Relaxed crystal structures

RbZnBr3 (Cmc21), relaxed in r2SCAN+rVV10:
{"group": "Cmc2_1", "cell": {"a": 7.675, "b": 13.342, "c": 6.274}, "sites": [["Rb", "4a", 0, 0.1362, 0], ["Zn", "4a", 0, 0.4279, 0.1223], ["Br", "4a", 0, 0.3979, 0.5098], ["Br", "8b", 0.2314, 0.1412, 0.508]]}

RbCaIBr2 (P4mm), relaxed in r2SCAN+rVV10:
{"group": "P4mm", "cell": {"a": 5.627, "c": 6.216}, "sites": [["Rb", "1a", 0, 0, 0], ["Ca", "1b", 0.5, 0.5, 0.4], ["I", "1b", 0.5, 0.5, 0.8943], ["Br", "2c", 0.5, 0, 0.3755]]}

RbBaBr3 (R3c), relaxed in r2SCAN+rVV10:
{"group": "R3c", "cell": {"a": 8.478, "c": 20.986}, "sites": [["Rb", "6a", 0, 0, 0], ["Ba", "6a", 0, 0, 0.2184], ["Br", "18b", 0.062, 0.3626, 0.2857]]}

RbNa2YI6 (C2), relaxed in r2SCAN+rVV10:
{"group": "C2", "cell": {"a": 8.084, "b": 14.149, "c": 7.622, "beta": 110.82}, "sites": [["Rb", "2a", 0, 0, 0], ["Na", "2a", 0, 0.3366, 0], ["Na", "2b", 0, 0.8466, 0.5], ["Y", "2a", 0, 0.6651, 0], ["I", "4c", 0.2104, 0.5065, 0.2604], ["I", "4c", 0.2251, 0.6836, 0.7571], ["I", "4c", 0.2512, 0.8082, 0.2583]]}

RbZnI3 (Cmc21), relaxed in r2SCAN+rVV10:
{"group": "Cmc2_1", "cell": {"a": 8.318, "b": 14.481, "c": 6.765}, "sites": [["Rb", "4a", 0, 0.1384, 0], ["Zn", "4a", 0, 0.4264, 0.124], ["I", "4a", 0, 0.4002, 0.5131], ["I", "8b", 0.2317, 0.145, 0.51]]}

RbZnCl3 (Cmc21), relaxed in r2SCAN+rVV10:
{"group": "Cmc2_1", "cell": {"a": 7.265, "b": 12.688, "c": 5.943}, "sites": [["Rb", "4a", 0, 0.1362, 0], ["Zn", "4a", 0, 0.4282, 0.1207], ["Cl", "4a", 0, 0.3992, 0.5062], ["Cl", "8b", 0.2327, 0.1384, 0.5065]]}

RbCaBrCl2 (P4mm), relaxed in r2SCAN+rVV10:
{"group": "P4mm", "cell": {"a": 5.326, "c": 5.692}, "sites": [["Rb", "1a", 0, 0, 0], ["Ca", "1b", 0.5, 0.5, 0.44], ["Br", "1b", 0.5, 0.5, 0.9363], ["Cl", "2c", 0.5, 0, 0.4207]]}

RbNa2ScCl6 (C2), relaxed in r2SCAN+rVV10:
{"group": "C2", "cell": {"a": 6.759, "b": 11.642, "c": 8.008, "beta": 107.47}, "sites": [["Rb", "2a", 0, 0, 0], ["Na", "2b", 0, 0.1544, 0.5], ["Na", "2b", 0, 0.4858, 0.5], ["Sc", "2b", 0, 0.8192, 0.5], ["Cl", "4c", 0.2185, 0.9712, 0.6883], ["Cl", "4c", 0.2194, 0.6673, 0.6881], ["Cl", "4c", 0.2349, 0.8197, 0.311]]}

RbNa2HoI6 (C2), relaxed in r2SCAN+rVV10:
{"group": "C2", "cell": {"a": 7.743, "b": 13.457, "c": 8.905, "beta": 107.88}, "sites": [["Rb", "2a", 0, 0, 0], ["Na", "2b", 0, 0.1573, 0.5], ["Na", "2b", 0, 0.4926, 0.5], ["Ho", "2b", 0, 0.8266, 0.5], ["I", "4c", 0.2355, 0.9835, 0.7076], ["I", "4c", 0.2303, 0.6688, 0.7075], ["I", "4c", 0.2455, 0.8236, 0.2935]]}
